Relaxed structures from a DFT study of these cases:
- a 2-atom In cluster on bare TiN(100)
- a single In adatom on bare TiN(100)
- a 3-atom In cluster on bare TiN(100)
- a 4-atom In cluster on bare TiN(100)
- a 5-atom In cluster on bare TiN(100)
- a 6-atom In cluster on bare TiN(100)

They can include metastable forms and reference structures, such as a clean host or a free molecule. Learned potentials proposed many of the starting structures, and made any amorphous part.

A slab (In6N52Ti52), relaxed in RPBE with the first 52 atoms held:
110
Lattice="10.77 0 0 0 10.77 0 0 0 24.9" pbc="T T F"
N 0 0 2
Ti 2.071 0.414 2
N 4.142 0.828 2
Ti 6.214 1.243 2
N 8.285 1.657 2
Ti 10.356 2.071 2
N 1.657 2.485 2
Ti 3.728 2.9 2
N 5.799 3.314 2
Ti 7.87 3.728 2
N 9.942 4.142 2
Ti 1.243 4.556 2
N 3.314 4.971 2
Ti 5.385 5.385 2
N 7.456 5.799 2
Ti 9.527 6.214 2
N 0.828 6.628 2
Ti 2.9 7.042 2
N 4.971 7.456 2
Ti 7.042 7.87 2
N 9.113 8.285 2
Ti 0.414 8.699 2
N 2.485 9.113 2
Ti 4.556 9.527 2
N 6.628 9.942 2
Ti 8.699 10.356 2
Ti 0 0 4.112
N 2.071 0.414 4.112
Ti 4.142 0.828 4.112
N 6.214 1.243 4.112
Ti 8.285 1.657 4.112
N 10.356 2.071 4.112
Ti 1.657 2.485 4.112
N 3.728 2.9 4.112
Ti 5.799 3.314 4.112
N 7.87 3.728 4.112
Ti 9.942 4.142 4.112
N 1.243 4.556 4.112
Ti 3.314 4.971 4.112
N 5.385 5.385 4.112
Ti 7.456 5.799 4.112
N 9.527 6.214 4.112
Ti 0.828 6.628 4.112
N 2.9 7.042 4.112
Ti 4.971 7.456 4.112
N 7.042 7.87 4.112
Ti 9.113 8.285 4.112
N 0.414 8.699 4.112
Ti 2.485 9.113 4.112
N 4.556 9.527 4.112
Ti 6.628 9.942 4.112
N 8.699 10.356 4.112
N 10.766 0.003 6.295
Ti 2.068 0.411 6.274
N 4.144 0.827 6.294
Ti 6.216 1.241 6.289
N 8.286 1.656 6.295
Ti 10.348 2.067 6.3
N 1.654 2.483 6.288
Ti 3.728 2.9 6.256
N 5.799 3.312 6.287
Ti 7.87 3.729 6.266
N 9.941 4.141 6.291
Ti 1.243 4.557 6.258
N 3.314 4.972 6.291
Ti 5.385 5.384 6.266
N 7.456 5.801 6.287
Ti 9.527 6.213 6.256
N 0.832 6.63 6.288
Ti 2.907 7.046 6.3
N 4.97 7.457 6.295
Ti 7.039 7.872 6.29
N 9.112 8.286 6.294
Ti 0.417 8.702 6.275
N 2.49 9.11 6.295
Ti 4.555 9.527 6.279
N 6.628 9.942 6.303
Ti 8.701 10.356 6.28
Ti 4.115 0.855 8.344
Ti 1.672 2.488 8.323
Ti 5.792 3.34 8.329
Ti 9.941 4.17 8.331
Ti 3.314 4.943 8.331
Ti 7.463 5.773 8.329
Ti 0.813 6.625 8.323
Ti 9.14 8.258 8.344
Ti 8.267 1.69 8.353
N 1.243 4.557 8.437
Ti 4.988 7.423 8.353
Ti 2.459 9.13 8.356
N 4.556 9.525 8.42
Ti 6.628 9.941 8.376
N 8.699 10.358 8.42
Ti 0.026 10.753 8.356
N 2.066 0.42 8.464
N 6.206 1.247 8.458
N 10.354 2.072 8.463
N 3.713 2.909 8.473
N 7.863 3.742 8.454
N 5.392 5.371 8.454
N 9.542 6.204 8.472
N 2.902 7.041 8.462
N 7.049 7.866 8.459
N 0.419 8.693 8.464
In 4.418 9.612 10.9
In 8.834 10.273 10.899
In 6.213 1.424 11.026
In 10.35 2.223 10.984
In 2.9 6.892 10.98
In 7.038 7.694 11.028

A slab (In6N52Ti52), relaxed in PBEsol with the first 52 atoms held:
110
Lattice="10.77 0 0 0 10.77 0 0 0 24.9" pbc="T T F"
N 0 0 2
Ti 2.071 0.414 2
N 4.142 0.828 2
Ti 6.214 1.243 2
N 8.285 1.657 2
Ti 10.356 2.071 2
N 1.657 2.485 2
Ti 3.728 2.9 2
N 5.799 3.314 2
Ti 7.87 3.728 2
N 9.942 4.142 2
Ti 1.243 4.556 2
N 3.314 4.971 2
Ti 5.385 5.385 2
N 7.456 5.799 2
Ti 9.527 6.214 2
N 0.828 6.628 2
Ti 2.9 7.042 2
N 4.971 7.456 2
Ti 7.042 7.87 2
N 9.113 8.285 2
Ti 0.414 8.699 2
N 2.485 9.113 2
Ti 4.556 9.527 2
N 6.628 9.942 2
Ti 8.699 10.356 2
Ti 0 0 4.112
N 2.071 0.414 4.112
Ti 4.142 0.828 4.112
N 6.214 1.243 4.112
Ti 8.285 1.657 4.112
N 10.356 2.071 4.112
Ti 1.657 2.485 4.112
N 3.728 2.9 4.112
Ti 5.799 3.314 4.112
N 7.87 3.728 4.112
Ti 9.942 4.142 4.112
N 1.243 4.556 4.112
Ti 3.314 4.971 4.112
N 5.385 5.385 4.112
Ti 7.456 5.799 4.112
N 9.527 6.214 4.112
Ti 0.828 6.628 4.112
N 2.9 7.042 4.112
Ti 4.971 7.456 4.112
N 7.042 7.87 4.112
Ti 9.113 8.285 4.112
N 0.414 8.699 4.112
Ti 2.485 9.113 4.112
N 4.556 9.527 4.112
Ti 6.628 9.942 4.112
N 8.699 10.356 4.112
N 10.767 0.003 6.23
Ti 2.067 0.413 6.208
N 4.141 0.828 6.231
Ti 6.214 1.243 6.225
N 8.285 1.658 6.229
Ti 10.348 2.069 6.237
N 1.654 2.484 6.23
Ti 3.727 2.902 6.196
N 5.798 3.313 6.23
Ti 7.87 3.731 6.204
N 9.941 4.143 6.233
Ti 1.243 4.556 6.197
N 3.314 4.971 6.233
Ti 5.386 5.382 6.204
N 7.457 5.8 6.23
Ti 9.528 6.211 6.196
N 0.831 6.629 6.23
Ti 2.907 7.044 6.237
N 4.97 7.455 6.229
Ti 7.041 7.87 6.226
N 9.114 8.285 6.231
Ti 0.418 8.7 6.208
N 2.488 9.11 6.23
Ti 4.553 9.526 6.213
N 6.628 9.942 6.229
Ti 8.703 10.358 6.213
Ti 4.102 0.859 8.237
Ti 8.264 1.704 8.239
Ti 1.674 2.489 8.227
Ti 5.789 3.343 8.233
Ti 9.943 4.175 8.233
Ti 3.313 4.938 8.233
Ti 7.466 5.769 8.233
Ti 0.812 6.624 8.227
Ti 4.991 7.409 8.238
Ti 9.153 8.254 8.237
Ti 2.452 9.137 8.244
Ti 6.628 9.942 8.244
Ti 0.034 10.746 8.244
N 6.204 1.24 8.329
N 10.348 2.067 8.325
N 7.862 3.742 8.344
N 1.243 4.557 8.327
N 5.393 5.371 8.344
N 2.907 7.046 8.325
N 7.051 7.873 8.33
N 4.558 9.523 8.294
N 8.697 10.36 8.294
N 2.066 0.419 8.35
N 3.71 2.908 8.356
N 9.545 6.205 8.356
N 0.419 8.694 8.35
In 4.473 9.544 10.643
In 8.782 10.339 10.643
In 6.179 1.358 10.743
In 10.388 2.164 10.696
In 2.869 6.948 10.698
In 7.076 7.756 10.743

A slab (In6N52Ti52), relaxed in RPBE with the first 52 atoms held:
110
Lattice="10.77 0 0 0 10.77 0 0 0 24.9" pbc="T T F"
N 0 0 2
Ti 2.071 0.414 2
N 4.142 0.828 2
Ti 6.214 1.243 2
N 8.285 1.657 2
Ti 10.356 2.071 2
N 1.657 2.485 2
Ti 3.728 2.9 2
N 5.799 3.314 2
Ti 7.87 3.728 2
N 9.942 4.142 2
Ti 1.243 4.556 2
N 3.314 4.971 2
Ti 5.385 5.385 2
N 7.456 5.799 2
Ti 9.527 6.214 2
N 0.828 6.628 2
Ti 2.9 7.042 2
N 4.971 7.456 2
Ti 7.042 7.87 2
N 9.113 8.285 2
Ti 0.414 8.699 2
N 2.485 9.113 2
Ti 4.556 9.527 2
N 6.628 9.942 2
Ti 8.699 10.356 2
Ti 0 0 4.112
N 2.071 0.414 4.112
Ti 4.142 0.828 4.112
N 6.214 1.243 4.112
Ti 8.285 1.657 4.112
N 10.356 2.071 4.112
Ti 1.657 2.485 4.112
N 3.728 2.9 4.112
Ti 5.799 3.314 4.112
N 7.87 3.728 4.112
Ti 9.942 4.142 4.112
N 1.243 4.556 4.112
Ti 3.314 4.971 4.112
N 5.385 5.385 4.112
Ti 7.456 5.799 4.112
N 9.527 6.214 4.112
Ti 0.828 6.628 4.112
N 2.9 7.042 4.112
Ti 4.971 7.456 4.112
N 7.042 7.87 4.112
Ti 9.113 8.285 4.112
N 0.414 8.699 4.112
Ti 2.485 9.113 4.112
N 4.556 9.527 4.112
Ti 6.628 9.942 4.112
N 8.699 10.356 4.112
N 0.001 0 6.294
Ti 2.069 0.409 6.284
N 4.143 0.827 6.295
Ti 6.217 1.247 6.276
N 8.288 1.657 6.299
Ti 10.353 2.071 6.29
N 1.657 2.486 6.306
Ti 3.732 2.894 6.287
N 5.796 3.313 6.297
Ti 7.868 3.721 6.269
N 9.942 4.141 6.294
Ti 1.243 4.559 6.286
N 3.312 4.97 6.295
Ti 5.382 5.38 6.258
N 7.456 5.799 6.272
Ti 9.535 6.209 6.26
N 0.829 6.623 6.295
Ti 2.893 7.047 6.278
N 4.968 7.458 6.29
Ti 7.039 7.874 6.253
N 9.114 8.285 6.272
Ti 0.423 8.696 6.277
N 2.487 9.117 6.299
Ti 4.549 9.534 6.304
N 6.626 9.943 6.292
Ti 8.7 10.364 6.266
Ti 4.175 0.839 8.349
Ti 9.899 4.168 8.334
Ti 3.338 5.003 8.334
Ti 7.448 5.804 8.295
Ti 4.977 7.44 8.322
Ti 9.112 8.27 8.297
Ti 6.664 9.944 8.332
Ti 10.74 10.733 8.341
N 2.072 0.423 8.427
Ti 8.261 1.657 8.368
N 10.367 2.069 8.437
Ti 1.651 2.487 8.396
N 3.718 2.902 8.443
Ti 5.827 3.324 8.364
N 1.243 4.544 8.428
N 9.506 6.217 8.449
Ti 0.822 6.648 8.369
N 7.051 7.864 8.443
Ti 2.469 9.08 8.376
N 6.234 1.244 8.453
N 7.86 3.744 8.467
N 5.393 5.404 8.458
N 2.906 7.042 8.462
N 0.398 8.681 8.473
N 4.558 9.527 8.461
N 8.693 10.337 8.464
In 1.984 0.152 10.929
In 1.172 4.901 10.921
In 9.983 2.06 10.965
In 4.055 2.911 10.966
In 4.744 9.553 10.963
In 1.635 2.51 12.887

A slab (In6N52Ti52), relaxed in PBEsol with the first 52 atoms held:
110
Lattice="10.77 0 0 0 10.77 0 0 0 24.9" pbc="T T F"
N 0 0 2
Ti 2.071 0.414 2
N 4.142 0.828 2
Ti 6.214 1.243 2
N 8.285 1.657 2
Ti 10.356 2.071 2
N 1.657 2.485 2
Ti 3.728 2.9 2
N 5.799 3.314 2
Ti 7.87 3.728 2
N 9.942 4.142 2
Ti 1.243 4.556 2
N 3.314 4.971 2
Ti 5.385 5.385 2
N 7.456 5.799 2
Ti 9.527 6.214 2
N 0.828 6.628 2
Ti 2.9 7.042 2
N 4.971 7.456 2
Ti 7.042 7.87 2
N 9.113 8.285 2
Ti 0.414 8.699 2
N 2.485 9.113 2
Ti 4.556 9.527 2
N 6.628 9.942 2
Ti 8.699 10.356 2
Ti 0 0 4.112
N 2.071 0.414 4.112
Ti 4.142 0.828 4.112
N 6.214 1.243 4.112
Ti 8.285 1.657 4.112
N 10.356 2.071 4.112
Ti 1.657 2.485 4.112
N 3.728 2.9 4.112
Ti 5.799 3.314 4.112
N 7.87 3.728 4.112
Ti 9.942 4.142 4.112
N 1.243 4.556 4.112
Ti 3.314 4.971 4.112
N 5.385 5.385 4.112
Ti 7.456 5.799 4.112
N 9.527 6.214 4.112
Ti 0.828 6.628 4.112
N 2.9 7.042 4.112
Ti 4.971 7.456 4.112
N 7.042 7.87 4.112
Ti 9.113 8.285 4.112
N 0.414 8.699 4.112
Ti 2.485 9.113 4.112
N 4.556 9.527 4.112
Ti 6.628 9.942 4.112
N 8.699 10.356 4.112
N 0 -0.001 6.233
Ti 2.07 0.411 6.221
N 4.144 0.827 6.23
Ti 6.217 1.247 6.208
N 8.288 1.657 6.239
Ti 10.355 2.072 6.23
N 1.657 2.486 6.238
Ti 3.73 2.897 6.223
N 5.798 3.313 6.235
Ti 7.869 3.719 6.203
N 9.941 4.142 6.232
Ti 1.243 4.556 6.222
N 3.313 4.971 6.232
Ti 5.382 5.38 6.194
N 7.456 5.8 6.216
Ti 9.536 6.209 6.196
N 0.828 6.623 6.233
Ti 2.893 7.044 6.211
N 4.968 7.457 6.231
Ti 7.036 7.876 6.191
N 9.113 8.285 6.217
Ti 0.422 8.695 6.208
N 2.487 9.115 6.234
Ti 4.55 9.532 6.237
N 6.627 9.943 6.233
Ti 8.699 10.366 6.201
Ti 4.194 0.842 8.235
Ti 9.888 4.177 8.23
Ti 3.342 5.013 8.232
Ti 7.445 5.807 8.195
Ti 4.977 7.436 8.226
Ti 9.112 8.268 8.197
Ti 6.67 9.943 8.233
Ti 10.735 10.722 8.234
N 2.072 0.42 8.306
N 6.236 1.247 8.343
Ti 8.254 1.656 8.259
N 10.373 2.067 8.312
Ti 1.655 2.486 8.283
N 3.717 2.901 8.315
Ti 5.834 3.329 8.254
N 1.243 4.54 8.299
N 5.394 5.407 8.342
N 9.504 6.218 8.335
Ti 0.82 6.652 8.257
N 2.903 7.041 8.346
N 7.052 7.864 8.329
Ti 2.46 9.067 8.255
N 4.552 9.53 8.317
N 8.693 10.336 8.349
N 7.86 3.746 8.351
N 0.397 8.679 8.359
In 2.095 0.225 10.66
In 10.062 2.079 10.687
In 3.992 2.954 10.696
In 1.188 4.817 10.653
In 4.692 9.474 10.673
In 1.633 2.48 12.53
